Relaxed point defects in SeO3 (R-3)

Each is one defect in a periodic cell, named by the atoms that it adds and removes. Nearby atoms may have rearranged, and its site needn't be the most stable one. Unless it was free, the lattice is the bulk crystal's, which may come from another functional.

F in place of one O atom (FO47Se16, charge -1), loosely relaxed in r2SCAN+rVV10:
64
Lattice="-4.7384 -8.2072 0 -9.4769 0 0 -4.7384 -2.7357 -9.4705" pbc="T T T"
Se -11.838 -9.601 -9.456
Se -9.414 -5.411 -9.383
Se -11.858 -4.18 -9.283
O -7.972 -8.146 -8.607
O -15.176 -9.4 -8.493
O -10.358 -9.359 -8.454
O -14.885 -6.924 -8.518
O -7.839 -5.388 -8.474
O -5.554 -4.321 -8.454
O -12.772 -8.441 -8.435
O -10.074 -6.827 -8.431
O -12.792 -5.616 -8.41
O -7.621 -2.772 -8.419
O -10.106 -4.332 -8.264
F -17.434 -10.427 -8.245
O -13.617 -9.589 -5.779
O -8.876 -9.577 -5.758
O -15.706 -8.056 -5.772
O -10.963 -8.058 -5.763
O -13.336 -7.018 -5.773
O -8.596 -7.012 -5.764
O -11.25 -5.486 -5.772
O -6.5 -5.482 -5.766
O -8.584 -3.954 -5.772
O -13.329 -3.94 -5.775
O -10.961 -2.915 -5.777
O -6.217 -2.906 -5.765
Se -9.473 -2.751 -4.752
Se -14.219 -8.223 -4.747
Se -9.479 -8.215 -4.73
Se -11.852 -6.853 -4.747
Se -7.108 -6.85 -4.746
Se -11.845 -4.116 -4.746
Se -7.104 -4.113 -4.741
Se -4.736 -2.741 -4.737
O -12.736 -8.057 -3.719
O -7.992 -8.049 -3.711
O -10.367 -7.011 -3.714
O -5.624 -7.019 -3.719
O -12.454 -5.481 -3.722
O -7.706 -5.482 -3.717
O -10.359 -3.956 -3.725
O -5.621 -3.95 -3.714
O -7.991 -2.909 -3.719
O -3.248 -2.911 -3.717
O -10.082 -1.384 -3.725
O -5.338 -1.378 -3.703
O -13.417 -6.592 -1.08
O -10.945 -5.595 -1.116
O -8.863 -4.203 -1.073
O -4.23 -4.024 -1.077
O -10.929 -2.594 -1.06
O -6.445 -8.205 -1.016
O -11.388 -8.061 -1.013
O -8.597 -6.766 -1.021
O -6.299 -5.609 -1.028
O -8.587 -1.662 -1.011
O -3.787 -1.503 -0.989
O -6.168 -2.475 -0.915
Se -11.903 -6.723 -0.104
Se -9.488 -5.524 -0.043
Se -4.788 -5.386 -0.047
Se -9.429 -2.825 -0.018
Se -2.281 -1.406 -0.006

F in place of one O atom (FO95Se32, charge +1), loosely relaxed in r2SCAN+rVV10:
128
Lattice="9.4769 -5.4715 -4.7353 0 10.9429 -4.7353 9.4769 5.4715 4.7353" pbc="T T T"
O 10.062 -1.373 -5.754
O 7.99 0.164 -5.757
O 10.359 1.202 -5.769
O 7.707 2.735 -5.762
O 12.443 2.738 -5.767
O 5.623 4.26 -5.766
O 10.36 4.271 -5.765
O 7.99 5.306 -5.762
O 12.728 5.308 -5.768
O 5.358 6.832 -5.771
O 10.072 6.842 -5.762
O 14.808 6.846 -5.765
O 3.275 8.351 -5.825
O 7.988 8.374 -5.755
O 12.723 8.374 -5.763
O 5.624 9.408 -5.761
O 10.354 9.411 -5.761
O 15.087 9.419 -5.76
Se 2.382 9.461 -4.816
Se 9.43 -2.71 -4.724
Se 9.471 0.018 -4.728
Se 7.101 1.373 -4.735
Se 11.844 1.374 -4.741
Se 7.111 4.102 -4.732
Se 11.844 4.107 -4.734
Se 4.74 5.455 -4.747
Se 9.475 5.473 -4.736
Se 14.211 5.475 -4.739
Se 4.781 8.186 -4.741
Se 9.481 8.206 -4.726
Se 14.201 8.206 -4.731
Se 7.123 9.585 -4.734
Se 11.841 9.579 -4.736
Se 16.559 9.583 -4.733
O 8.585 -3.928 -3.7
O 10.961 -2.882 -3.711
O 8.865 -1.355 -3.692
O 6.218 0.17 -3.705
O 10.958 0.168 -3.711
O 8.59 1.215 -3.704
O 13.326 1.206 -3.706
O 6.504 2.74 -3.705
O 11.243 2.736 -3.711
O 3.85 4.273 -3.706
O 8.59 4.271 -3.705
O 13.329 4.27 -3.711
O 6.217 5.31 -3.711
O 10.96 5.31 -3.709
O 15.696 5.311 -3.708
O 4.136 6.848 -3.727
O 8.875 6.842 -3.705
O 13.609 6.84 -3.706
O 1.488 8.377 -3.719
O 6.221 8.383 -3.695
O 10.961 8.374 -3.702
O 15.694 8.375 -3.706
O 3.818 9.406 -3.743
O 8.593 9.417 -3.701
O 13.325 9.413 -3.706
O 18.064 9.413 -3.706
O 6.506 10.945 -3.708
O 11.243 10.946 -3.705
O 15.977 10.947 -3.694
F 1.727 10.967 -3.615
O 3.268 2.592 -1.075
O 2.906 0.006 -0.954
O 7.707 0.004 -1.033
O 12.438 0.003 -1.028
O 17.173 0.005 -1.016
O 0.875 1.52 -1.003
O 5.622 1.539 -1.023
O 10.355 1.536 -1.025
O 15.09 1.532 -1.025
O 7.985 2.575 -1.02
O 12.722 2.575 -1.029
O 17.454 2.573 -1.027
O 5.354 4.116 -1.034
O 10.072 4.108 -1.026
O 14.809 4.106 -1.027
O 3.255 5.639 -1.031
O 7.989 5.641 -1.025
O 12.728 5.639 -1.028
O 5.621 6.687 -1.031
O 10.357 6.678 -1.026
O 15.097 6.677 -1.027
O 7.707 8.215 -1.026
O 12.443 8.212 -1.028
O 5.623 9.745 -1.029
O 10.36 9.748 -1.033
O 7.991 10.786 -1.023
O 12.732 10.78 -1.032
O 10.064 12.327 -1.02
O 7.976 13.85 -1.029
O 10.351 14.902 -1.016
Se 7.121 1.366 0.008
Se 11.841 1.37 0.003
Se 16.561 1.37 0.009
Se 2.375 1.482 -0.049
Se 9.48 2.743 0
Se 14.202 2.743 -0.004
Se 4.775 2.761 -0.009
Se 4.739 5.493 -0.002
Se 9.474 5.476 0.005
Se 14.211 5.475 0.003
Se 7.109 6.847 -0.003
Se 11.842 6.841 -0.006
Se 7.102 9.578 0.006
Se 11.844 9.576 0
Se 9.472 10.934 0
Se 9.428 13.665 0.012
O 3.82 1.544 1.005
O 8.593 1.534 1.034
O 13.326 1.538 1.028
O 6.219 2.568 1.04
O 10.959 2.576 1.032
O 15.692 2.577 1.03
O 4.136 4.101 1.012
O 8.876 4.106 1.031
O 13.609 4.109 1.031
O 6.217 5.642 1.026
O 10.959 5.642 1.03
O 8.589 6.679 1.031
O 13.325 6.678 1.029
O 6.504 8.21 1.03
O 11.242 8.213 1.026
O 8.592 9.74 1.032
O 10.958 10.786 1.024
O 8.868 12.309 1.043

F in place of one O atom (FO95Se32, atomic moments summing to 0.9 μB), loosely relaxed in r2SCAN+rVV10:
128
Lattice="9.4769 -5.4715 -4.7353 0 10.9429 -4.7353 9.4769 5.4715 4.7353" pbc="T T T"
F 11.153 5.835 -8.224
O 10.023 -1.317 -5.796
O 7.973 0.208 -5.778
O 10.358 1.241 -5.781
O 7.694 2.76 -5.769
O 12.446 2.754 -5.77
O 5.624 4.274 -5.762
O 10.365 4.288 -5.772
O 7.994 5.329 -5.762
O 12.73 5.322 -5.768
O 14.821 6.849 -5.762
O 10.091 6.853 -5.766
O 3.303 8.363 -5.763
O 8.027 8.394 -5.769
O 12.744 8.384 -5.76
O 10.384 9.421 -5.765
O 5.358 6.835 -5.745
O 5.655 9.401 -5.738
O 15.099 9.429 -5.749
Se 9.458 0.052 -4.755
Se 9.441 -2.666 -4.738
Se 7.089 1.395 -4.742
Se 11.843 1.388 -4.748
Se 7.111 4.123 -4.732
Se 11.847 4.12 -4.737
Se 4.739 5.465 -4.732
Se 9.481 5.489 -4.741
Se 14.216 5.481 -4.742
Se 4.802 8.196 -4.682
Se 9.503 8.219 -4.734
Se 14.223 8.216 -4.725
Se 2.373 9.448 -4.744
Se 7.144 9.586 -4.734
Se 11.862 9.588 -4.735
Se 16.589 9.579 -4.73
O 10.964 -2.717 -3.758
O 8.596 -3.887 -3.693
O 8.838 -1.304 -3.723
O 6.224 0.183 -3.704
O 10.945 0.193 -3.726
O 8.584 1.248 -3.723
O 13.323 1.229 -3.709
O 6.503 2.756 -3.707
O 11.243 2.754 -3.716
O 3.852 4.262 -3.703
O 8.6 4.283 -3.713
O 13.328 4.282 -3.711
O 6.226 5.307 -3.701
O 10.964 5.321 -3.711
O 15.698 5.306 -3.715
O 4.162 6.82 -3.69
O 13.619 6.846 -3.707
O 8.89 6.856 -3.708
O 1.427 8.221 -3.707
O 6.308 8.35 -3.7
O 10.983 8.379 -3.708
O 15.699 8.381 -3.696
O 8.631 9.434 -3.713
O 13.339 9.421 -3.701
O 18.076 9.389 -3.715
O 6.523 10.945 -3.697
O 16.006 10.949 -3.686
O 11.255 10.95 -3.703
O 3.951 9.338 -3.648
O 10.035 12.26 -1.054
O 10.325 14.793 -1.055
O 7.714 0.02 -1.025
O 12.456 0.016 -1.022
O 17.196 0.011 -1.012
O 5.619 1.546 -1.007
O 10.364 1.538 -1.021
O 15.099 1.532 -1.009
O 0.865 1.577 -0.986
O 3.273 2.64 -1.031
O 7.991 2.579 -1.016
O 12.733 2.583 -1.016
O 17.443 2.589 -1.022
O 5.357 4.13 -1.014
O 10.077 4.107 -1.018
O 14.817 4.11 -1.015
O 3.251 5.65 -1.029
O 7.992 5.632 -1.018
O 12.727 5.631 -1.013
O 5.622 6.685 -1.026
O 10.361 6.674 -1.017
O 15.08 6.689 -1.022
O 7.697 8.196 -1.032
O 12.45 8.201 -1.017
O 5.608 9.737 -1.031
O 10.364 9.707 -1.031
O 7.979 10.738 -1.048
O 12.728 10.78 -1.02
O 7.951 13.83 -1.031
O 2.916 0.123 -0.939
Se 7.112 1.375 0.017
Se 11.849 1.378 0.011
Se 16.586 1.375 0.02
Se 2.363 1.496 0.008
Se 9.48 2.74 0.006
Se 14.217 2.741 0.012
Se 4.759 2.771 0.011
Se 4.735 5.499 0.008
Se 9.476 5.473 0.014
Se 14.214 5.476 0.015
Se 7.109 6.839 0.001
Se 11.845 6.838 0.009
Se 7.092 9.563 -0.005
Se 11.845 9.57 0.007
Se 9.46 10.904 -0.018
Se 9.442 13.628 -0.015
O 8.597 1.538 1.039
O 13.33 1.541 1.041
O 6.23 2.583 1.047
O 10.964 2.579 1.037
O 15.698 2.577 1.044
O 4.152 4.136 1.038
O 8.878 4.106 1.037
O 13.621 4.109 1.044
O 10.959 5.637 1.041
O 6.219 5.653 1.035
O 8.591 6.679 1.035
O 13.327 6.674 1.042
O 6.497 8.204 1.027
O 11.248 8.204 1.038
O 8.58 9.709 1.016
O 10.946 10.767 1.021
O 8.819 12.26 0.997
O 3.83 1.609 1.052

F in place of one O atom (FO47Se16, charge +1), loosely relaxed in HSE06:
64
Lattice="-4.7384 -8.2072 0 -9.4769 0 0 -4.7384 -2.7357 -9.4705" pbc="T T T"
Se -11.848 -9.584 -9.461
Se -9.506 -8.2 -9.461
Se -14.243 -5.475 -9.461
Se -7.111 -4.083 -9.468
O -15.133 -9.391 -8.482
O -7.995 -8.369 -8.46
O -14.809 -6.846 -8.459
O -10.072 -6.824 -8.462
O -12.729 -5.293 -8.468
O -7.997 -5.287 -8.451
O -10.398 -4.284 -8.495
O -5.626 -4.276 -8.456
O -7.705 -2.732 -8.45
O -10.368 -9.394 -8.449
O -12.737 -8.383 -8.448
F -12.466 -2.714 -8.383
O -13.629 -9.579 -5.752
O -15.691 -8.037 -5.75
O -10.951 -8.037 -5.75
O -13.323 -7.023 -5.75
O -6.518 -5.478 -5.752
O -13.318 -3.931 -5.754
O -8.581 -3.933 -5.753
O -10.953 -2.92 -5.755
O -6.213 -2.918 -5.753
O -8.889 -9.579 -5.748
O -8.585 -7.022 -5.747
O -11.257 -5.479 -5.75
Se -14.215 -8.214 -4.734
Se -9.477 -8.213 -4.731
Se -11.845 -6.848 -4.743
Se -7.105 -6.845 -4.741
Se -11.842 -4.111 -4.736
Se -7.103 -4.11 -4.739
Se -9.475 -2.743 -4.745
Se -4.738 -2.743 -4.743
O -12.737 -8.037 -3.724
O -7.999 -8.035 -3.725
O -10.372 -7.025 -3.719
O -5.629 -7.023 -3.725
O -12.431 -5.479 -3.728
O -7.692 -5.477 -3.728
O -10.366 -3.933 -3.727
O -5.627 -3.935 -3.728
O -7.998 -2.919 -3.729
O -3.26 -2.92 -3.728
O -10.061 -1.377 -3.727
O -5.323 -1.376 -3.725
O -10.933 -5.617 -1.052
O -6.189 -2.593 -1.07
O -6.516 -8.201 -1.009
O -13.329 -6.683 -0.99
O -8.586 -6.656 -1.01
O -6.222 -5.649 -1.005
O -8.875 -4.082 -1.009
O -4.133 -4.122 -1.008
O -10.961 -2.55 -1.004
O -8.591 -1.52 -1.004
O -3.847 -1.546 -1.013
O -11.318 -8.204 -0.927
Se -11.832 -6.725 -0.051
Se -7.089 -1.488 -0.082
Se -9.441 -5.453 -0.005
Se -4.698 -2.751 -0.005

F in place of one O atom (FO47Se16, atomic moments summing to 0.9 μB), loosely relaxed in HSE06:
64
Lattice="-4.7384 -8.2072 0 -9.4769 0 0 -4.7384 -2.7357 -9.4705" pbc="T T T"
Se -11.842 -9.587 -9.457
Se -9.412 -5.46 -9.44
O -15.141 -9.368 -8.457
O -12.748 -8.405 -8.452
O -7.995 -8.228 -8.518
O -14.835 -6.876 -8.495
O -10.072 -6.822 -8.467
O -12.777 -5.455 -8.468
O -7.921 -5.324 -8.469
O -5.594 -4.294 -8.482
O -10.369 -9.374 -8.45
O -10.266 -4.334 -8.423
O -7.661 -2.751 -8.448
F -17.292 -10.572 -8.248
O -13.627 -9.584 -5.755
O -15.696 -8.041 -5.753
O -13.327 -7.026 -5.754
O -11.259 -5.484 -5.755
O -6.517 -5.481 -5.754
O -13.32 -3.932 -5.761
O -8.58 -3.939 -5.759
O -10.952 -2.926 -5.759
O -6.212 -2.92 -5.753
O -8.888 -9.577 -5.746
O -10.954 -8.041 -5.747
O -8.588 -7.022 -5.748
Se -9.473 -2.748 -4.751
Se -14.217 -8.218 -4.741
Se -9.477 -8.214 -4.732
Se -11.85 -6.849 -4.745
Se -7.108 -6.847 -4.744
Se -11.844 -4.115 -4.745
Se -7.105 -4.114 -4.743
Se -4.733 -2.743 -4.746
O -12.74 -8.04 -3.729
O -7.999 -8.037 -3.726
O -10.374 -7.025 -3.726
O -5.631 -7.026 -3.731
O -12.437 -5.48 -3.734
O -7.693 -5.479 -3.731
O -10.366 -3.94 -3.738
O -5.626 -3.937 -3.736
O -7.996 -2.922 -3.735
O -3.257 -2.922 -3.734
O -10.066 -1.382 -3.738
O -5.324 -1.379 -3.727
O -8.606 -1.641 -1.051
O -6.491 -8.2 -1.008
O -8.589 -6.705 -0.999
O -13.355 -6.636 -0.986
O -10.95 -5.623 -1.039
O -6.248 -5.635 -1.007
O -8.895 -4.156 -1.032
O -4.174 -4.084 -1.029
O -10.962 -2.576 -1.029
O -6.164 -2.557 -1.028
O -3.812 -1.536 -1.001
O -11.339 -8.106 -0.93
Se -11.866 -6.727 -0.004
Se -9.468 -5.494 -0.012
Se -4.775 -5.434 -0.007
Se -9.486 -2.783 -0.023
Se -7.1 -1.503 -0.018
Se -2.329 -1.371 -0.008

F in place of one O atom (FO47Se16, charge -1), loosely relaxed in HSE06:
64
Lattice="-4.7384 -8.2072 0 -9.4769 0 0 -4.7384 -2.7357 -9.4705" pbc="T T T"
Se -11.837 -9.6 -9.457
Se -9.407 -5.412 -9.379
Se -11.864 -4.198 -9.286
O -7.979 -8.141 -8.626
O -15.177 -9.379 -8.503
O -10.363 -9.348 -8.473
O -12.776 -8.45 -8.454
O -14.874 -6.926 -8.533
O -10.065 -6.825 -8.451
O -7.837 -5.38 -8.495
O -5.562 -4.331 -8.476
O -12.803 -5.615 -8.435
O -7.607 -2.772 -8.438
F -17.414 -10.409 -8.263
O -10.106 -4.349 -8.28
O -13.628 -9.589 -5.76
O -15.698 -8.045 -5.756
O -13.33 -7.03 -5.757
O -11.262 -5.488 -5.757
O -6.515 -5.482 -5.751
O -13.322 -3.932 -5.759
O -8.578 -3.943 -5.756
O -10.954 -2.927 -5.76
O -8.887 -9.579 -5.743
O -10.956 -8.048 -5.749
O -8.588 -7.024 -5.749
O -6.212 -2.918 -5.75
Se -9.474 -2.751 -4.752
Se -14.218 -8.223 -4.745
Se -9.479 -8.215 -4.732
Se -11.852 -6.855 -4.748
Se -7.108 -6.851 -4.746
Se -11.845 -4.118 -4.747
Se -7.105 -4.114 -4.74
Se -4.736 -2.743 -4.74
O -12.742 -8.047 -3.735
O -7.999 -8.039 -3.727
O -10.373 -7.023 -3.731
O -5.631 -7.03 -3.734
O -12.442 -5.483 -3.739
O -7.693 -5.483 -3.733
O -10.365 -3.946 -3.741
O -5.627 -3.939 -3.731
O -7.998 -2.921 -3.735
O -3.255 -2.924 -3.734
O -10.068 -1.385 -3.741
O -5.324 -1.379 -3.722
O -13.409 -6.569 -1.06
O -10.94 -5.604 -1.096
O -8.883 -4.208 -1.056
O -4.243 -4.016 -1.058
O -6.457 -8.204 -1.002
O -11.414 -8.053 -0.978
O -8.59 -6.757 -1.003
O -6.292 -5.615 -1.01
O -10.922 -2.581 -1.048
O -8.577 -1.686 -0.99
O -3.78 -1.517 -0.975
O -6.164 -2.465 -0.899
Se -11.903 -6.712 -0.09
Se -9.489 -5.528 -0.043
Se -4.788 -5.383 -0.047
Se -9.44 -2.834 -0.018
Se -2.281 -1.403 -0.009
